Relaxed surfaces of Mg2Si (Pnma)

Miller indices refer to the conventional cell with roughly a = 7.0 Å, b = 4.2 Å, c = 8.0 Å. A slab's termination, or an adsorbate's site, needn't be the most stable one. Unless it was free, the lattice is the bulk crystal's, which may come from another functional.

A (100) slab with H added as an adsorbate (HMg32Si16), relaxed in RPBE with the first 36 atoms held:
49
Lattice="-8.4898 0 0 -4.2449 -8.1061 0 0 0 28.0471" pbc="T T F"
Mg -7.429 -1.477 6.409
Mg -3.184 -1.477 6.409
Mg -7.429 -4.576 6.647
Mg -3.184 -4.576 6.647
Si -9.551 -3.007 7.258
Si -5.306 -3.007 7.258
Si -11.674 -7.073 7.487
Si -7.429 -7.073 7.487
Mg -5.306 -0.438 8.284
Mg -1.061 -0.438 8.284
Mg -9.551 -5.418 8.927
Mg -5.306 -5.418 8.927
Mg -7.429 -2.668 9.515
Mg -3.184 -2.668 9.515
Mg -11.674 -7.59 10.222
Mg -7.429 -7.59 10.222
Si -7.429 -5.039 10.979
Si -3.184 -5.039 10.979
Si -5.306 -1.015 11.002
Si -1.061 -1.015 11.002
Mg -9.551 -3.561 11.792
Mg -5.306 -3.561 11.792
Mg -9.551 -6.774 12.557
Mg -5.306 -6.774 12.557
Mg -7.429 -1.332 12.99
Mg -3.184 -1.332 12.99
Mg -7.429 -4.545 13.755
Mg -3.184 -4.545 13.755
Si -11.674 -7.091 14.545
Si -7.429 -7.091 14.545
Si -9.551 -3.067 14.568
Si -5.306 -3.067 14.568
Mg -5.306 -0.516 15.325
Mg -1.061 -0.516 15.325
Mg -9.551 -5.438 16.032
Mg -5.306 -5.438 16.032
Mg -7.45 -2.712 16.628
Mg -3.162 -2.712 16.628
Mg -11.674 -7.675 17.286
Mg -7.428 -7.675 17.286
Si -7.335 -5.093 18.07
Si -3.277 -5.093 18.07
Si -1.061 -1.113 18.098
Si -5.306 -0.975 18.128
Mg -5.306 -3.517 18.879
Mg -5.306 -6.606 19.112
Mg -9.551 -3.656 19.1
Mg -9.551 -6.501 19.269
H -9.551 -5.021 20.488

A (100) slab with H added as an adsorbate (HMg32Si16), relaxed in RPBE with the first 36 atoms held:
49
Lattice="-8.4898 0 0 -4.2449 -8.1061 0 0 0 28.0471" pbc="T T F"
Mg -7.429 -1.477 6.409
Mg -3.184 -1.477 6.409
Mg -7.429 -4.576 6.647
Mg -3.184 -4.576 6.647
Si -9.551 -3.007 7.258
Si -5.306 -3.007 7.258
Si -11.674 -7.073 7.487
Si -7.429 -7.073 7.487
Mg -5.306 -0.438 8.284
Mg -1.061 -0.438 8.284
Mg -9.551 -5.418 8.927
Mg -5.306 -5.418 8.927
Mg -7.429 -2.668 9.515
Mg -3.184 -2.668 9.515
Mg -11.674 -7.59 10.222
Mg -7.429 -7.59 10.222
Si -7.429 -5.039 10.979
Si -3.184 -5.039 10.979
Si -5.306 -1.015 11.002
Si -1.061 -1.015 11.002
Mg -9.551 -3.561 11.792
Mg -5.306 -3.561 11.792
Mg -9.551 -6.774 12.557
Mg -5.306 -6.774 12.557
Mg -7.429 -1.332 12.99
Mg -3.184 -1.332 12.99
Mg -7.429 -4.545 13.755
Mg -3.184 -4.545 13.755
Si -11.674 -7.091 14.545
Si -7.429 -7.091 14.545
Si -9.551 -3.067 14.568
Si -5.306 -3.067 14.568
Mg -5.306 -0.516 15.325
Mg -1.061 -0.516 15.325
Mg -9.551 -5.438 16.032
Mg -5.306 -5.438 16.032
Mg -3.032 -2.806 16.506
Mg -7.458 -2.713 16.572
Mg -11.709 -7.645 17.23
Mg -7.445 -7.646 17.281
Si -1.109 -1.06 18.023
Si -5.345 -1.004 18.181
Si -7.385 -5.063 18.278
Si -3.154 -5.111 18.318
Mg -5.255 -3.555 18.902
Mg -9.524 -3.513 18.933
Mg -5.306 -6.637 19.139
Mg -9.492 -6.515 19.133
H -6.445 -0.311 19.083
